Relaxed structures from a DFT study of IrH(PF3)2 adsorbed on Al/Ir-terminated IrAl(110)

They can include metastable forms and reference structures, such as a clean host or a free molecule. Learned potentials proposed many of the starting structures, and made any amorphous part.

A slab (Al32F6HIr33P2), relaxed in rev-vdW-DF2 with the first 32 atoms held:
74
Lattice="10.4141 0 0 -3.4714 9.8185 0 0 0 25" pbc="T T F"
Ir 0.868 1.227 6
Al 3.471 1.227 6
Ir 6.075 1.227 6
Al 8.678 1.227 6
Al 0 3.682 6
Ir 2.603 3.682 6
Al 5.207 3.682 6
Ir 7.81 3.682 6
Ir -0.868 6.136 6
Al 1.736 6.136 6
Ir 4.339 6.136 6
Al 6.943 6.136 6
Al -1.736 8.591 6
Ir 0.868 8.591 6
Al 3.471 8.591 6
Ir 6.075 8.591 6
Al 0 0 8.126
Ir 2.603 0 8.126
Al 5.207 0 8.126
Ir 7.81 0 8.126
Ir -0.868 2.455 8.126
Al 1.736 2.455 8.126
Ir 4.339 2.455 8.126
Al 6.943 2.455 8.126
Al -1.736 4.909 8.126
Ir 0.868 4.909 8.126
Al 3.471 4.909 8.126
Ir 6.075 4.909 8.126
Ir -2.603 7.364 8.126
Al 0 7.364 8.126
Ir 2.603 7.364 8.126
Al 5.207 7.364 8.126
Ir 0.861 1.22 10.197
Ir 6.031 1.259 10.218
Ir 2.612 3.671 10.211
Ir 7.813 3.685 10.196
Ir -0.831 6.113 10.217
Ir 4.342 6.144 10.199
Ir 0.869 8.59 10.198
Ir 6.076 8.592 10.191
Al 3.454 1.217 10.296
Al 8.657 1.22 10.255
Al 0.011 3.678 10.303
Al 5.213 3.705 10.288
Al 1.748 6.135 10.295
Al 6.961 6.146 10.261
Al -1.736 8.573 10.258
Al 3.472 8.614 10.26
Ir 7.804 0.009 12.274
Ir 9.485 2.41 12.263
Ir 4.368 2.478 12.343
Ir 0.905 4.909 12.34
Ir 6.127 4.96 12.269
Ir -2.587 7.36 12.276
Ir 2.626 7.434 12.268
Ir -0.891 9.748 12.271
Al 5.196 0.03 12.527
Al 1.631 2.325 12.46
Al 6.925 2.456 12.527
Al -1.701 4.907 12.504
Al 3.533 5.017 12.453
Al 0.017 7.336 12.517
Al 5.239 7.407 12.539
Al 6.912 9.773 12.551
H 4.243 2.865 14.009
Ir 2.559 3.572 14.36
F -0.522 4.359 15.392
P 1.019 4.695 15.438
F 0.943 6.271 15.432
F 3.874 0.904 15.797
P 2.999 2.191 16.026
F 1.766 1.508 16.724
F 1.158 4.557 17.014
F 3.727 2.728 17.313

A slab (Al32F6HIr33P2), relaxed in rev-vdW-DF2 with the first 32 atoms held:
74
Lattice="10.4141 0 0 -3.4714 9.8185 0 0 0 25" pbc="T T F"
Ir 0.868 1.227 6
Al 3.471 1.227 6
Ir 6.075 1.227 6
Al 8.678 1.227 6
Al 0 3.682 6
Ir 2.603 3.682 6
Al 5.207 3.682 6
Ir 7.81 3.682 6
Ir -0.868 6.136 6
Al 1.736 6.136 6
Ir 4.339 6.136 6
Al 6.943 6.136 6
Al -1.736 8.591 6
Ir 0.868 8.591 6
Al 3.471 8.591 6
Ir 6.075 8.591 6
Al 0 0 8.126
Ir 2.603 0 8.126
Al 5.207 0 8.126
Ir 7.81 0 8.126
Ir -0.868 2.455 8.126
Al 1.736 2.455 8.126
Ir 4.339 2.455 8.126
Al 6.943 2.455 8.126
Al -1.736 4.909 8.126
Ir 0.868 4.909 8.126
Al 3.471 4.909 8.126
Ir 6.075 4.909 8.126
Ir -2.603 7.364 8.126
Al 0 7.364 8.126
Ir 2.603 7.364 8.126
Al 5.207 7.364 8.126
Ir 0.867 1.22 10.194
Ir 6.047 1.258 10.226
Ir 2.627 3.66 10.207
Ir 7.795 3.691 10.217
Ir -0.87 6.139 10.196
Ir 4.352 6.14 10.199
Ir 0.862 8.591 10.197
Ir 6.074 8.594 10.196
Al 3.459 1.21 10.28
Al 8.667 1.23 10.284
Al 0.003 3.683 10.256
Al 5.213 3.703 10.293
Al 1.74 6.131 10.276
Al 6.944 6.145 10.27
Al -1.742 8.585 10.262
Al 3.465 8.597 10.259
Ir -0.843 2.474 12.267
Ir 0.856 4.897 12.268
Ir 6.025 4.913 12.347
Ir 2.6 7.385 12.273
Ir 7.803 7.364 12.271
Ir -0.897 9.786 12.273
Ir 4.321 9.79 12.273
Ir 4.307 2.486 12.364
Al 5.188 0.007 12.486
Al 10.385 0.003 12.509
Al 1.732 2.452 12.5
Al 8.663 4.912 12.497
Al 3.43 4.958 12.519
Al 0.003 7.344 12.518
Al 5.2 7.352 12.537
Al 7.034 2.409 12.632
H 4.146 2.514 14.062
Ir 5.718 3.387 14.567
F 8.483 5.006 15.343
F 5.114 0.41 15.718
P 6.96 4.749 15.706
F 6.509 6.25 15.853
P 5.642 1.852 16.105
F 6.993 1.41 16.782
F 7.192 4.455 17.239
F 4.798 2.04 17.425

A slab (Al32F6HIr33P2), relaxed in rev-vdW-DF2 with the first 32 atoms held:
74
Lattice="10.4141 0 0 -3.4714 9.8185 0 0 0 25" pbc="T T F"
Ir 0.868 1.227 6
Al 3.471 1.227 6
Ir 6.075 1.227 6
Al 8.678 1.227 6
Al 0 3.682 6
Ir 2.603 3.682 6
Al 5.207 3.682 6
Ir 7.81 3.682 6
Ir -0.868 6.136 6
Al 1.736 6.136 6
Ir 4.339 6.136 6
Al 6.943 6.136 6
Al -1.736 8.591 6
Ir 0.868 8.591 6
Al 3.471 8.591 6
Ir 6.075 8.591 6
Al 0 0 8.126
Ir 2.603 0 8.126
Al 5.207 0 8.126
Ir 7.81 0 8.126
Ir -0.868 2.455 8.126
Al 1.736 2.455 8.126
Ir 4.339 2.455 8.126
Al 6.943 2.455 8.126
Al -1.736 4.909 8.126
Ir 0.868 4.909 8.126
Al 3.471 4.909 8.126
Ir 6.075 4.909 8.126
Ir -2.603 7.364 8.126
Al 0 7.364 8.126
Ir 2.603 7.364 8.126
Al 5.207 7.364 8.126
Ir 0.912 1.197 10.218
Ir 6.081 1.233 10.199
Ir 2.606 3.685 10.196
Ir 7.811 3.683 10.191
Ir -0.873 6.128 10.197
Ir 4.304 6.163 10.217
Ir 0.855 8.595 10.211
Ir 6.073 8.591 10.198
Al 3.491 1.24 10.288
Al 8.7 1.235 10.26
Al 0.001 3.659 10.255
Al 5.21 3.703 10.261
Al 1.728 6.145 10.303
Al 6.925 6.13 10.258
Al -1.74 8.572 10.296
Al 3.466 8.602 10.294
Ir 2.616 0.035 12.343
Ir 7.869 0.044 12.268
Ir -0.857 2.452 12.274
Ir 4.37 2.521 12.269
Ir 0.846 4.837 12.263
Ir 6.066 4.923 12.276
Ir 7.752 7.319 12.271
Ir 2.592 7.398 12.339
Al 0.032 0 12.527
Al 5.288 0.093 12.452
Al 1.743 2.439 12.527
Al 6.973 2.499 12.539
Al 3.458 4.941 12.504
Al -0.086 7.222 12.46
Al 5.176 7.37 12.517
Al 8.646 4.865 12.551
H 3.026 0.046 14.009
Ir 0.78 8.511 14.361
F 2.551 5.867 15.387
P 2.354 7.432 15.436
F 3.864 7.887 15.43
F -2.171 8.865 15.802
P -0.668 8.459 16.027
F -0.909 7.065 16.714
F 2.177 7.515 17.012
F -0.4 9.311 17.321

A slab (Al32F6HIr33P2), relaxed in rev-vdW-DF2 with the first 32 atoms held:
74
Lattice="10.4141 0 0 -3.4714 9.8185 0 0 0 25" pbc="T T F"
Ir 0.868 1.227 6
Al 3.471 1.227 6
Ir 6.075 1.227 6
Al 8.678 1.227 6
Al 0 3.682 6
Ir 2.603 3.682 6
Al 5.207 3.682 6
Ir 7.81 3.682 6
Ir -0.868 6.136 6
Al 1.736 6.136 6
Ir 4.339 6.136 6
Al 6.943 6.136 6
Al -1.736 8.591 6
Ir 0.868 8.591 6
Al 3.471 8.591 6
Ir 6.075 8.591 6
Al 0 0 8.126
Ir 2.603 0 8.126
Al 5.207 0 8.126
Ir 7.81 0 8.126
Ir -0.868 2.455 8.126
Al 1.736 2.455 8.126
Ir 4.339 2.455 8.126
Al 6.943 2.455 8.126
Al -1.736 4.909 8.126
Ir 0.868 4.909 8.126
Al 3.471 4.909 8.126
Ir 6.075 4.909 8.126
Ir -2.603 7.364 8.126
Al 0 7.364 8.126
Ir 2.603 7.364 8.126
Al 5.207 7.364 8.126
Ir 0.862 1.222 10.199
Ir 6.031 1.258 10.218
Ir 2.617 3.678 10.211
Ir 7.812 3.681 10.198
Ir -0.833 6.11 10.217
Ir 4.344 6.145 10.197
Ir 0.866 8.588 10.196
Ir 6.075 8.59 10.191
Al 3.452 1.214 10.288
Al 8.657 1.219 10.26
Al 0.006 3.671 10.295
Al 5.211 3.701 10.296
Al 1.744 6.128 10.303
Al 6.96 6.143 10.258
Al -1.739 8.57 10.261
Al 3.471 8.613 10.255
Ir 7.801 0.003 12.274
Ir 4.327 2.419 12.343
Ir 9.488 2.41 12.268
Ir 0.88 4.874 12.34
Ir 6.135 4.954 12.271
Ir -2.594 7.349 12.276
Ir 2.626 7.436 12.263
Ir -0.898 9.752 12.269
Al 5.2 0.015 12.527
Al 1.655 2.361 12.452
Al 6.911 2.455 12.527
Al -1.704 4.902 12.518
Al 3.558 5.05 12.461
Al 0.014 7.332 12.504
Al 6.913 9.774 12.539
Al 5.24 7.408 12.55
H 3.917 2.406 14.009
Ir 2.692 3.761 14.361
F -0.39 4.385 15.436
P 1.121 4.84 15.44
F 0.924 6.405 15.391
F 5.648 3.416 15.794
P 4.141 3.805 16.027
F 4.37 5.19 16.734
F 1.301 4.758 17.015
F 3.883 2.93 17.309

A slab (Al32F6HIr33P2), relaxed in rev-vdW-DF2 with the first 32 atoms held:
74
Lattice="10.4141 0 0 -3.4714 9.8185 0 0 0 25" pbc="T T F"
Ir 0.868 1.227 6
Al 3.471 1.227 6
Ir 6.075 1.227 6
Al 8.678 1.227 6
Al 0 3.682 6
Ir 2.603 3.682 6
Al 5.207 3.682 6
Ir 7.81 3.682 6
Ir -0.868 6.136 6
Al 1.736 6.136 6
Ir 4.339 6.136 6
Al 6.943 6.136 6
Al -1.736 8.591 6
Ir 0.868 8.591 6
Al 3.471 8.591 6
Ir 6.075 8.591 6
Al 0 0 8.126
Ir 2.603 0 8.126
Al 5.207 0 8.126
Ir 7.81 0 8.126
Ir -0.868 2.455 8.126
Al 1.736 2.455 8.126
Ir 4.339 2.455 8.126
Al 6.943 2.455 8.126
Al -1.736 4.909 8.126
Ir 0.868 4.909 8.126
Al 3.471 4.909 8.126
Ir 6.075 4.909 8.126
Ir -2.603 7.364 8.126
Al 0 7.364 8.126
Ir 2.603 7.364 8.126
Al 5.207 7.364 8.126
Ir 0.854 1.238 10.217
Ir 6.072 1.227 10.196
Ir 2.566 3.698 10.226
Ir 7.812 3.668 10.199
Ir -0.839 6.122 10.207
Ir 4.338 6.141 10.198
Ir 0.875 8.594 10.194
Ir 6.072 8.592 10.196
Al 3.465 1.237 10.284
Al 8.672 1.223 10.269
Al -0.017 3.669 10.293
Al 5.199 3.686 10.26
Al 6.95 6.134 10.276
Al 1.748 6.154 10.279
Al -1.735 8.588 10.256
Al 3.475 8.599 10.262
Ir 7.81 0.007 12.271
Ir 4.36 2.481 12.273
Ir 9.527 2.499 12.347
Ir 6.055 4.906 12.273
Ir -2.596 7.378 12.268
Ir 2.625 7.402 12.273
Ir -0.877 9.789 12.267
Ir 0.829 4.928 12.364
Al 5.196 0.026 12.508
Al 10.408 0.012 12.496
Al 6.952 2.466 12.537
Al 3.46 4.924 12.486
Al 8.62 4.931 12.52
Al 0.001 7.368 12.5
Al 5.227 7.368 12.518
Al 1.809 2.384 12.632
H 0.75 5.073 14.062
Ir 0.446 3.3 14.567
F 10.27 0.152 15.343
P -0.423 1.672 15.703
F 3.025 4.888 15.749
F 8.426 1.587 15.84
P 1.865 3.873 16.112
F 2.759 2.744 16.748
F -0.077 1.556 17.238
F 1.398 4.553 17.456
